Relaxed structures: amorphous Al70Zr24Si6 oxide

A learned potential made each cell by melting and quenching, and DFT then relaxed it at 0 K.

A cell of the glass, with its volume free (Al26O61Si2Zr9), relaxed in r2SCAN+rVV10:
98
Lattice="10.4187 0 0 0 10.4187 0 0 0 10.4187" pbc="T T T"
Zr 7.516 10.205 0.199
Al 0.209 0.11 0.362
O 9.124 1.243 0.466
O 5.754 8.919 0.574
O 1.516 9.177 0.551
O 2.522 3.049 0.822
O 3.599 0.572 1.23
Al 3.477 6.963 1.221
Zr 1.094 4.656 1.257
O 7.351 5.822 1.264
O 8.213 8.395 1.348
Al 9.147 2.716 1.414
O 5.035 6.239 1.366
Al 6.553 7.454 1.393
O 6.661 0.631 1.805
O 5.05 3.232 1.802
Al 5.923 4.763 1.764
O 7.613 3.284 1.995
O 9.636 5.314 1.956
O 0.411 0.182 2.131
Al 3.583 2.184 2.078
O 2.247 6.095 2.144
O 3.317 8.434 2.259
Al 1.621 9.18 2.344
O 0.058 2.863 2.534
Zr 4.888 9.765 2.539
Al 6.322 2.18 2.667
O 6.143 8.171 2.919
Al 9.084 8.235 2.936
O 0.437 7.927 2.963
Al 8.208 5.261 3.137
Al 1.013 1.192 3.43
O 4.77 1.327 3.387
O 2.38 2.412 3.464
O 6.41 4.95 3.473
Al 1.389 6.566 3.635
O 8.298 6.902 3.805
O 1.042 4.821 3.854
O 2.087 10.142 3.86
O 8.555 9.429 4.138
Al 10.264 3.413 4.314
O 6.782 2.154 4.437
Al 2.384 3.784 4.578
O 8.711 4.15 4.582
O 5.237 9.646 4.563
O 10.187 1.607 4.662
Al 5.365 5.253 4.823
O 3.817 4.555 4.855
Zr 6.828 8.275 4.868
O 5.045 6.944 4.973
O 2.206 7.368 4.956
Al 5.692 0.847 5.052
Al 1.97 9.182 5.345
Al 7.44 3.34 5.57
Zr 9.261 0.106 5.812
O 1.135 3.433 5.819
O 0.357 9.4 5.817
Al 3.679 7.223 5.993
O 7.127 10.279 6.019
O 6.253 4.508 6.189
O 3.395 8.938 6.422
O 6.959 7.178 6.563
O 5.068 1.021 6.762
O 2.258 0.823 6.888
O 7.652 2.229 6.925
Al 3.707 0.027 7.271
Si 0.877 4.152 7.279
O 1.448 5.628 7.305
O 8.819 9.06 7.414
Al 6.647 0.674 7.585
O 9.742 4.065 7.632
O 3.933 6.45 7.569
O 9.953 1.315 7.765
Al 7.387 7.952 8.016
Al 1.237 1.457 8.082
Zr 5.741 5.257 8.085
O 1.765 3.208 8.38
O 0.919 8.276 8.366
Si 9.793 8.535 8.6
O 6.481 9.436 8.561
Zr 8.68 2.66 8.716
O 4.631 3.866 8.898
Zr 2.092 6.715 8.863
O 7.501 4.52 9.048
O 8.805 7.234 8.953
O 3.947 9.974 8.961
O 6.142 7.048 9.109
O 7.145 1.299 9.195
Al 5.047 8.511 9.395
Al 3.08 3.668 9.643
O 1.473 0.867 9.712
O 9.489 9.567 9.816
O 3.539 7.726 10.015
O 2.684 5.276 10.203
O 0.426 6.057 10.185
Zr 8.864 5.604 10.278
Al 2.787 10.199 10.284
O 9.701 3.655 10.393

A cell of the glass, with its volume free (Al26O61Si2Zr9), relaxed in r2SCAN+rVV10:
98
Lattice="10.5821 0 0 0 10.5821 0 0 0 10.5821" pbc="T T T"
O 7.626 7.532 0.022
O 3.486 10.534 0.024
O 2.126 7.039 0.053
O 5.311 8.405 0.126
Al 7.018 9.308 0.114
O 9.907 6.642 0.326
O 8.744 9.709 0.265
Al 0.868 5.727 0.587
Al 3.485 6.078 0.603
Al 8.423 5.702 0.8
O 1.047 1.965 0.863
O 5.066 3.748 1.103
O 2.5 4.732 1.222
O 9.364 4.302 1.545
Al 3.472 0.228 1.722
O 9.401 1.004 1.814
O 7.034 2.112 1.782
O 4.519 6.721 1.802
O 6.6 9.834 1.768
Al 5.308 8.415 2.013
Si 5.519 2.643 2.178
O 7.277 5.522 2.18
Al 7.731 0.526 2.262
O 4.458 1.492 2.358
O 0.857 5.976 2.402
O 3.95 9.333 2.63
O 1.972 0.124 2.698
Zr 0.552 1.612 2.874
Zr 8.132 3.708 2.944
Al 2.116 4.703 3.006
Zr 5.505 5.654 3.234
O 1.542 3.153 3.476
O 5.963 3.553 3.47
O 5.985 7.716 3.492
Si 0.438 6.813 3.743
Al 2.546 9.318 3.7
O 9.722 7.754 3.881
O 1.669 7.862 3.941
O 3.465 5.278 3.99
O 7.589 0.784 4.05
O 9.492 2.629 4.215
O 10.483 0.092 4.257
O 0.454 5.506 4.732
O 8.071 4.78 4.78
Al 10.147 9.074 4.977
Al 9.13 0.901 5.117
O 5.695 5.912 5.248
Al 5.662 7.952 5.218
Al 6.293 0.748 5.267
O 2.674 9.74 5.416
O 4.8 1.614 5.487
Zr 9.837 4.228 5.731
Al 3.8 5.761 5.739
O 3.963 7.586 5.651
O 5.786 9.708 5.661
Al 7.392 5.956 6.048
O 7.263 7.716 6.028
O 8.874 9.828 5.951
Al 3.562 0.448 6.1
O 0.518 8.32 6.306
Al 2.407 8.07 6.447
O 9.996 1.686 6.555
O 2.479 1.762 6.615
O 7.335 1.055 6.694
O 4.103 4.309 6.686
O 9.194 5.983 6.666
O 2.365 6.217 6.854
O 0.786 3.925 7.129
Al 0.96 2.151 7.306
Al 9.946 7.409 7.319
Zr 7.278 9.372 7.277
Zr 4.349 2.619 7.407
O 8.45 3.535 7.451
O 4.345 0.424 7.7
Al 8.579 1.824 7.667
O 6.691 5.617 7.677
Al 1.36 5.333 8.037
O 5.627 8.111 8.053
O 2.753 8.661 8.197
O 8.798 8.279 8.348
Al 7.297 4.216 8.523
O 0.54 6.865 8.511
O 5.875 3.179 8.792
O 0.889 1.734 8.985
Zr 4.441 9.644 9.123
O 6.568 10.121 9.17
O 8.823 1.316 9.266
Al 1.555 8.095 9.348
O 3.341 2.976 9.355
Zr 6.172 6.729 9.351
O 1.116 4.592 9.701
O 4.512 5.575 9.828
O 0.359 9.219 9.916
Al 4.743 3.808 10.011
O 7.499 5.05 10.019
Al 1.699 2.907 10.076
Al 9.362 8.195 10.127
Zr 10.197 0.606 10.418

A cell of the glass, with its volume free (Al26O61Si2Zr9), relaxed in r2SCAN+rVV10:
98
Lattice="10.3038 0 0 0 10.3038 0 0 0 10.3038" pbc="T T T"
O 1.371 1.901 0.087
Zr 5.396 2.578 0.138
O 10.258 7.389 0.236
O 5.534 4.801 0.387
O 7.164 7.195 0.404
O 3.228 6.103 0.616
Si 1.78 3.356 0.686
O 3.397 3.486 0.827
O 8.84 2.026 0.963
O 7.685 9.658 1.069
O 2.82 0.301 1.462
Al 3.485 7.671 1.507
O 4.904 8.806 1.529
O 0.103 10.131 1.462
Al 0.398 8.385 1.612
Al 6.642 8.42 1.593
O 5.187 1.298 1.744
Al 4.242 4.991 1.656
Al 8.753 0.43 1.777
O 6.637 3.122 1.821
Al 1.31 1.059 1.961
O 1.197 2.936 2.232
O 1.94 7.964 2.385
Al 4.305 10.271 2.469
O 4.228 6.517 2.732
Zr 8.24 3.33 2.946
O 9.77 4.976 2.926
Al 5.445 2.423 3.105
O 4.535 3.959 3.183
O 7.126 7.822 3.2
O 9.981 8.131 3.232
O 8.425 1.154 3.32
O 7.316 5.033 3.711
O 1.077 0.55 3.763
Al 0.784 3.925 3.778
Zr 8.795 6.592 3.819
O 3.501 9.371 3.797
O 2.288 4.883 3.903
O 5.941 10.186 4.037
O 4.052 1.615 4.062
Al 3.34 6.226 4.213
Zr 1.57 8.895 4.224
O 6.613 2.52 4.46
O 9.63 3.091 4.527
Al 3.4 3.322 4.47
Al 7.369 0.843 4.705
Al 6.584 8.541 4.78
O 1.772 2.869 4.968
Al 6.268 5.447 5.05
Al 4.395 0.007 5.147
O 2.281 7.201 5.287
Al 1.399 1.26 5.368
O 4.646 5.981 5.383
O 7.938 9.56 5.441
O 7.289 6.894 5.509
O 9.826 6.471 5.585
O 5.091 8.584 5.755
O 2.641 0.093 5.911
O 4.17 3.49 6.093
Al 9.347 2.638 6.179
O 0.59 8.928 6.3
O 7.897 1.647 6.403
O 6.889 4.55 6.463
O 5.194 0.897 6.585
Al 0.886 7.12 6.566
O 0.214 1.378 6.713
Zr 6.022 2.737 6.868
O 9.494 4.166 6.972
Zr 8.408 5.909 7.098
Zr 4.274 7.194 7.138
Al 2.196 9.433 7.348
Zr 8.623 9.775 7.361
Al 3.371 3.838 7.671
O 2.131 7.705 7.758
O 3.965 9.119 7.944
O 1.773 3.131 7.993
O 0.397 6.01 8.007
O 3.166 5.533 8.058
O 8.788 7.852 8.082
Al 5.256 10.262 8.119
O 5.774 6.626 8.245
O 6.908 9.799 8.188
Al 0.381 4.265 8.379
O 4.82 3.208 8.478
Al 0.781 1.606 8.62
O 1.823 0.173 8.683
O 9.35 0.612 9.001
O 9.747 2.925 9.013
O 8.126 5.562 9.139
O 7.106 2.298 9.194
O 4.529 0.755 9.547
Zr 1.899 6.608 9.519
Si 8.631 1.957 9.656
Al 6.42 5.902 9.706
Al 8.694 7.2 9.747
Al 3.025 10.165 10.013
O 1.126 4.602 10.137
O 2.676 8.42 10.287

A cell of the glass, with its volume free (Al26O61Si2Zr9), relaxed in r2SCAN+rVV10:
98
Lattice="10.295 0 0 0 10.295 0 0 0 10.295" pbc="T T T"
O 4.489 4.998 0.205
O 9.333 8.211 0.193
O 5.46 1.098 0.334
O 3.036 2.762 0.443
Al 7.867 7.125 0.386
O 1.933 8.71 0.355
O 7.023 8.819 0.793
Al 8.139 4.325 0.892
O 6.894 5.724 1.003
O 1.188 1.182 1.199
O 8.683 0.744 1.37
O 6.403 3.495 1.504
Si 5.524 4.918 1.458
O 4.169 7.433 1.478
Al 8.768 9.135 1.663
Zr 5.192 9.358 1.672
O 3.427 0.091 1.849
Al 5.624 1.969 1.837
Al 2.714 1.822 2.141
O 9.141 3.592 2.117
Al 1.814 9.528 2.078
O 8.391 7.473 2.446
O 0.043 9.493 2.458
O 6.26 0.647 2.739
Zr 10.122 1.287 2.793
O 2.471 5.541 2.829
O 4.27 2.481 2.887
O 1.548 3.059 2.852
O 5.116 5.183 3.029
O 2.173 8.219 3.348
Zr 3.831 6.941 3.396
O 5.382 8.422 3.451
O 1.784 0.697 3.564
Al 9.341 4.03 3.749
Si 1.882 4.369 3.704
Al 8.337 6.85 4.068
O 8.513 0.062 4.17
Al 6.973 0.902 4.305
O 0.476 4.87 4.385
O 8.097 5.065 4.423
O 9.649 2.474 4.473
Zr 4.905 3.518 4.625
O 6.758 2.633 4.737
Al 1.067 7.931 4.677
O 2.873 4.127 5.023
O 9.858 7.058 4.983
O 7.294 7.605 5.231
Al 5.728 8.448 5.242
Al 1.919 0.342 5.291
O 4.349 7.297 5.375
O 0.614 9.448 5.383
O 5.942 10.268 5.374
Al 9.187 9.708 5.662
Al 7.451 4.28 5.945
O 1.899 6.857 5.874
O 3.269 9.807 6.005
O 4.101 2.226 6.061
O 5.697 4.593 6.132
Al 0.502 5.765 6.094
O 1.485 1.795 6.18
Al 10.068 2.405 6.204
Al 4.609 0.556 6.348
Al 2.51 3.203 6.628
O 9.354 0.853 6.662
O 0.802 4.054 6.813
O 8.708 3.415 6.869
Al 3.354 7.325 6.854
Al 7.525 7.447 7.082
O 5.898 8.328 7.135
O 8.628 8.832 7.126
O 7.641 5.652 7.189
O 10.266 6.215 7.801
O 4.088 6.097 7.883
O 5.149 0.533 7.996
Zr 5.775 5.297 8.222
Al 9.402 10.243 8.18
O 3.146 3.58 8.265
O 2.733 8.088 8.36
O 0.483 9.195 8.516
Zr 9.637 4.318 8.566
O 5.856 3.408 8.676
Zr 6.247 9.282 8.941
O 2.532 0.959 8.958
O 7.048 7.24 9.012
Al 2.119 9.596 9.014
O 7.862 0.271 9.053
Zr 4.456 2.069 9.122
O 10.105 1.411 9.165
Zr 0.478 7.315 9.454
O 0.953 3.737 9.655
O 8.312 3.223 9.833
Al 1.375 1.984 9.907
Al 2.711 4.428 9.877
O 4.58 8.866 9.917
O 2.142 6.142 10.044
Al 8.569 1.504 10.079
O 9.113 5.658 10.18
Al 3.341 7.53 10.165

A cell of the glass, with its volume free (Al26O61Si2Zr9), relaxed in r2SCAN+rVV10:
98
Lattice="10.3059 0 0 0 10.3059 0 0 0 10.3059" pbc="T T T"
O 0.405 8.121 0.018
Al 3.779 4.399 0.223
Al 0.792 4.1 0.323
O 3.869 6.176 0.255
O 5.742 8.184 0.365
O 8.373 0.418 0.783
O 6.898 5.464 0.778
O 3.12 8.693 0.761
O 5.13 3.532 0.937
Al 9.483 7.103 0.929
O 5.894 0.712 1.03
O 2.379 4.1 1.244
Zr 3.819 0.285 1.379
O 10.285 3.086 1.438
Al 1.218 8.71 1.435
Al 3.528 7.162 1.643
O 7.414 2.939 1.8
O 9.014 5.792 2.142
O 1.865 7.191 2.225
O 1.752 10.192 2.172
O 9.907 8.391 2.331
Al 7.037 1.124 2.39
Si 7.418 5.928 2.352
Al 9.043 3.009 2.561
Al 5.607 3.558 2.7
O 7.245 7.455 2.819
O 3.284 1.736 2.891
O 4.729 7.078 2.855
Al 2.455 3.484 2.989
O 4.508 9.776 3.21
O 7.026 9.837 3.231
O 6.492 4.997 3.336
O 8.635 1.386 3.377
Al 5.836 8.465 3.352
O 5.812 1.992 3.515
O 4.067 4.242 3.535
Al 1.681 0.782 3.649
O 1.381 4.824 3.629
Zr 8.947 9.441 3.732
Al 1.502 6.53 3.751
O 1.244 2.476 4.062
O 8.938 3.711 4.164
Al 4.523 0.958 4.258
O 0.275 0.085 4.614
Zr 4.759 5.916 4.637
O 2.937 6.898 4.696
Al 8.586 2.084 5.11
O 5.683 7.887 5.105
O 2.807 0.766 5.189
O 0.461 6.578 5.199
Zr 0.225 4.332 5.264
O 8.806 8.355 5.446
O 5.425 0.459 5.794
O 8.283 0.476 5.934
Al 1.342 1.945 5.881
O 9.973 2.554 6.117
O 5.953 5.109 6.127
O 7.265 2.649 6.238
Al 9.336 6.908 6.234
O 2.028 3.524 6.28
O 8.81 5.265 6.356
O 1.448 8.997 6.397
Al 5.505 9.059 6.386
Zr 2.171 7.156 6.589
Al 7.391 4.312 6.719
O 3.675 5.715 6.822
Al 2.709 10.203 6.781
Al 6.806 1.007 6.924
Zr 9.811 9.741 6.888
O 3.879 8.794 7.096
O 1.084 0.87 7.346
O 1.13 5.652 7.597
O 9.868 7.721 7.699
O 6.595 9.558 7.703
O 3.308 1.273 7.785
Al 2.399 4.381 7.767
Al 5.155 5.252 7.757
O 6.79 4.505 8.412
O 8.823 0.104 8.645
O 5.619 6.786 8.55
O 6.198 1.742 8.669
O 3.999 4.18 8.738
O 2.265 7.542 8.667
Al 4.512 1.344 9.005
Al 1.836 1.67 8.982
Al 0.603 6.919 8.994
O 1.488 3.431 9.062
Zr 4.087 8.056 9.236
O 4.691 9.982 9.474
O 8.711 2.553 9.6
Si 9.343 1.059 9.905
Zr 6.911 9.722 9.863
O 0.621 0.925 9.997
Al 6.659 6.818 10.02
Zr 6.951 3.316 10.064
O 8.13 7.748 10.141
O 3.259 1.676 10.233
O 0.079 5.683 10.192
